Relaxed structures: Ba4SrTe5

A uniaxial stress strained Ba4SrTe5 along [0001]. Positive strain is tensile. Indices refer to the conventional cell of the ordered crystal (R-3m). On the cubic axes of the simpler crystal in which Sr and Ba aren't told apart, [0001] is of the type <111>. The atoms and the rest of the lattice relaxed, so that the only stress is the imposed one.

Ba4SrTe5 (R-3m), relaxed in MS-PBEl (VASP):
{"group": "R-3m", "cell": {"a": 4.981, "c": 61.035}, "sites": [["Ba", "6c", 0, 0, 0.2006], ["Ba", "6c", 0, 0, 0.3982], ["Sr", "3a", 0, 0, 0], ["Te", "3b", 0, 0, 0.5], ["Te", "6c", 0, 0, 0.0988], ["Te", "6c", 0, 0, 0.3024]]}

Ba4SrTe5 (R-3m), relaxed in rev-vdW-DF2 (CP2K):
{"group": "R-3m", "cell": {"a": 4.916, "c": 60.273}, "sites": [["Ba", "6c", 0, 0, 0.2007], ["Ba", "6c", 0, 0, 0.398], ["Sr", "3a", 0, 0, 0], ["Te", "3b", 0, 0, 0.5], ["Te", "6c", 0, 0, 0.0986], ["Te", "6c", 0, 0, 0.3029]]}

Ba4SrTe5 (R-3m), +1.2% uniaxial strain along [0001], relaxed in HSE06 (our DFT code):
{"group": "R-3m", "cell": {"a": 4.913, "c": 61.141}, "sites": [["Ba", "6c", 0, 0, 0.2006], ["Ba", "6c", 0, 0, 0.3981], ["Sr", "3a", 0, 0, 0], ["Te", "3b", 0, 0, 0.5], ["Te", "6c", 0, 0, 0.0987], ["Te", "6c", 0, 0, 0.3026]]}

Ba4SrTe5 (R-3m), +1.2% uniaxial strain along [0001], relaxed in PBEsol (our DFT code):
{"group": "R-3m", "cell": {"a": 4.841, "c": 60.269}, "sites": [["Ba", "6c", 0, 0, 0.2006], ["Ba", "6c", 0, 0, 0.3981], ["Sr", "3a", 0, 0, 0], ["Te", "3b", 0, 0, 0.5], ["Te", "6c", 0, 0, 0.0987], ["Te", "6c", 0, 0, 0.3026]]}

Ba4SrTe5 (R-3m), +1.2% uniaxial strain along [0001], relaxed in r2SCAN (our DFT code):
{"group": "R-3m", "cell": {"a": 4.924, "c": 61.315}, "sites": [["Ba", "6c", 0, 0, 0.2006], ["Ba", "6c", 0, 0, 0.3981], ["Sr", "3a", 0, 0, 0], ["Te", "3b", 0, 0, 0.5], ["Te", "6c", 0, 0, 0.0987], ["Te", "6c", 0, 0, 0.3026]]}

Ba4SrTe5 (R-3m), +1.2% uniaxial strain along [0001], relaxed in MS-PBEl (VASP):
{"group": "R-3m", "cell": {"a": 4.963, "c": 61.768}, "sites": [["Ba", "6c", 0, 0, 0.2006], ["Ba", "6c", 0, 0, 0.3982], ["Sr", "3a", 0, 0, 0], ["Te", "3b", 0, 0, 0.5], ["Te", "6c", 0, 0, 0.0988], ["Te", "6c", 0, 0, 0.3024]]}

Ba4SrTe5 (R-3m), +1.2% uniaxial strain along [0001], relaxed in rev-vdW-DF2 (CP2K):
{"group": "R-3m", "cell": {"a": 4.897, "c": 60.997}, "sites": [["Ba", "6c", 0, 0, 0.2007], ["Ba", "6c", 0, 0, 0.398], ["Sr", "3a", 0, 0, 0], ["Te", "3b", 0, 0, 0.5], ["Te", "6c", 0, 0, 0.0987], ["Te", "6c", 0, 0, 0.3029]]}

Ba4SrTe5 (R-3m), +2.4% uniaxial strain along [0001], relaxed in HSE06 (our DFT code):
{"group": "R-3m", "cell": {"a": 4.895, "c": 61.866}, "sites": [["Ba", "6c", 0, 0, 0.2006], ["Ba", "6c", 0, 0, 0.3981], ["Sr", "3a", 0, 0, 0], ["Te", "3b", 0, 0, 0.5], ["Te", "6c", 0, 0, 0.0988], ["Te", "6c", 0, 0, 0.3025]]}

Ba4SrTe5 (R-3m), +2.4% uniaxial strain along [0001], relaxed in PBEsol (our DFT code):
{"group": "R-3m", "cell": {"a": 4.822, "c": 60.984}, "sites": [["Ba", "6c", 0, 0, 0.2006], ["Ba", "6c", 0, 0, 0.3981], ["Sr", "3a", 0, 0, 0], ["Te", "3b", 0, 0, 0.5], ["Te", "6c", 0, 0, 0.0987], ["Te", "6c", 0, 0, 0.3025]]}

Ba4SrTe5 (R-3m), +2.4% uniaxial strain along [0001], relaxed in r2SCAN (our DFT code):
{"group": "R-3m", "cell": {"a": 4.906, "c": 62.042}, "sites": [["Ba", "6c", 0, 0, 0.2006], ["Ba", "6c", 0, 0, 0.3981], ["Sr", "3a", 0, 0, 0], ["Te", "3b", 0, 0, 0.5], ["Te", "6c", 0, 0, 0.0987], ["Te", "6c", 0, 0, 0.3026]]}

Ba4SrTe5 (R-3m), +2.4% uniaxial strain along [0001], relaxed in MS-PBEl (VASP):
{"group": "R-3m", "cell": {"a": 4.946, "c": 62.5}, "sites": [["Ba", "6c", 0, 0, 0.2006], ["Ba", "6c", 0, 0, 0.3983], ["Sr", "3a", 0, 0, 0], ["Te", "3b", 0, 0, 0.5], ["Te", "6c", 0, 0, 0.0988], ["Te", "6c", 0, 0, 0.3023]]}

Ba4SrTe5 (R-3m), +2.4% uniaxial strain along [0001], relaxed in rev-vdW-DF2 (CP2K):
{"group": "R-3m", "cell": {"a": 4.879, "c": 61.72}, "sites": [["Ba", "6c", 0, 0, 0.2007], ["Ba", "6c", 0, 0, 0.398], ["Sr", "3a", 0, 0, 0], ["Te", "3b", 0, 0, 0.5], ["Te", "6c", 0, 0, 0.0987], ["Te", "6c", 0, 0, 0.3029]]}

Ba4SrTe5 (R-3m), +3.6% uniaxial strain along [0001], relaxed in HSE06 (our DFT code):
{"group": "R-3m", "cell": {"a": 4.877, "c": 62.591}, "sites": [["Ba", "6c", 0, 0, 0.2006], ["Ba", "6c", 0, 0, 0.3982], ["Sr", "3a", 0, 0, 0], ["Te", "3b", 0, 0, 0.5], ["Te", "6c", 0, 0, 0.0988], ["Te", "6c", 0, 0, 0.3025]]}

Ba4SrTe5 (R-3m), +3.6% uniaxial strain along [0001], relaxed in PBEsol (our DFT code):
{"group": "R-3m", "cell": {"a": 4.803, "c": 61.698}, "sites": [["Ba", "6c", 0, 0, 0.2006], ["Ba", "6c", 0, 0, 0.3981], ["Sr", "3a", 0, 0, 0], ["Te", "3b", 0, 0, 0.5], ["Te", "6c", 0, 0, 0.0987], ["Te", "6c", 0, 0, 0.3025]]}

Ba4SrTe5 (R-3m), +3.6% uniaxial strain along [0001], relaxed in r2SCAN (our DFT code):
{"group": "R-3m", "cell": {"a": 4.888, "c": 62.769}, "sites": [["Ba", "6c", 0, 0, 0.2006], ["Ba", "6c", 0, 0, 0.3981], ["Sr", "3a", 0, 0, 0], ["Te", "3b", 0, 0, 0.5], ["Te", "6c", 0, 0, 0.0987], ["Te", "6c", 0, 0, 0.3026]]}

Ba4SrTe5 (R-3m), +3.6% uniaxial strain along [0001], relaxed in MS-PBEl (VASP):
{"group": "R-3m", "cell": {"a": 4.929, "c": 63.233}, "sites": [["Ba", "6c", 0, 0, 0.2006], ["Ba", "6c", 0, 0, 0.3983], ["Sr", "3a", 0, 0, 0], ["Te", "3b", 0, 0, 0.5], ["Te", "6c", 0, 0, 0.0988], ["Te", "6c", 0, 0, 0.3023]]}

Ba4SrTe5 (R-3m), +3.6% uniaxial strain along [0001], relaxed in rev-vdW-DF2 (CP2K):
{"group": "R-3m", "cell": {"a": 4.861, "c": 62.443}, "sites": [["Ba", "6c", 0, 0, 0.2007], ["Ba", "6c", 0, 0, 0.398], ["Sr", "3a", 0, 0, 0], ["Te", "3b", 0, 0, 0.5], ["Te", "6c", 0, 0, 0.0987], ["Te", "6c", 0, 0, 0.3028]]}

Ba4SrTe5 (R-3m), +3.6% uniaxial strain along [0001], other dimensions held, relaxed in HSE06 (our DFT code):
{"group": "R-3m", "cell": {"a": 4.931, "c": 62.591}, "sites": [["Ba", "6c", 0, 0, 0.2006], ["Ba", "6c", 0, 0, 0.3982], ["Sr", "3a", 0, 0, 0], ["Te", "3b", 0, 0, 0.5], ["Te", "6c", 0, 0, 0.0988], ["Te", "6c", 0, 0, 0.3025]]}

Ba4SrTe5 (R-3m), +3.6% uniaxial strain along [0001], other dimensions held, relaxed in PBEsol (our DFT code):
{"group": "R-3m", "cell": {"a": 4.861, "c": 61.698}, "sites": [["Ba", "6c", 0, 0, 0.2006], ["Ba", "6c", 0, 0, 0.3981], ["Sr", "3a", 0, 0, 0], ["Te", "3b", 0, 0, 0.5], ["Te", "6c", 0, 0, 0.0988], ["Te", "6c", 0, 0, 0.3025]]}

Ba4SrTe5 (R-3m), +3.6% uniaxial strain along [0001], other dimensions held, relaxed in r2SCAN (our DFT code):
{"group": "R-3m", "cell": {"a": 4.943, "c": 62.769}, "sites": [["Ba", "6c", 0, 0, 0.2006], ["Ba", "6c", 0, 0, 0.3981], ["Sr", "3a", 0, 0, 0], ["Te", "3b", 0, 0, 0.5], ["Te", "6c", 0, 0, 0.0988], ["Te", "6c", 0, 0, 0.3025]]}

Ba4SrTe5 (R-3m), +3.6% uniaxial strain along [0001], other dimensions held, relaxed in MS-PBEl (VASP):
{"group": "R-3m", "cell": {"a": 4.981, "c": 63.233}, "sites": [["Ba", "6c", 0, 0, 0.2006], ["Ba", "6c", 0, 0, 0.3983], ["Sr", "3a", 0, 0, 0], ["Te", "3b", 0, 0, 0.5], ["Te", "6c", 0, 0, 0.0988], ["Te", "6c", 0, 0, 0.3023]]}

Ba4SrTe5 (R-3m), +3.6% uniaxial strain along [0001], other dimensions held, relaxed in rev-vdW-DF2 (CP2K):
{"group": "R-3m", "cell": {"a": 4.916, "c": 62.443}, "sites": [["Ba", "6c", 0, 0, 0.2006], ["Ba", "6c", 0, 0, 0.398], ["Sr", "3a", 0, 0, 0], ["Te", "3b", 0, 0, 0.5], ["Te", "6c", 0, 0, 0.0987], ["Te", "6c", 0, 0, 0.3028]]}
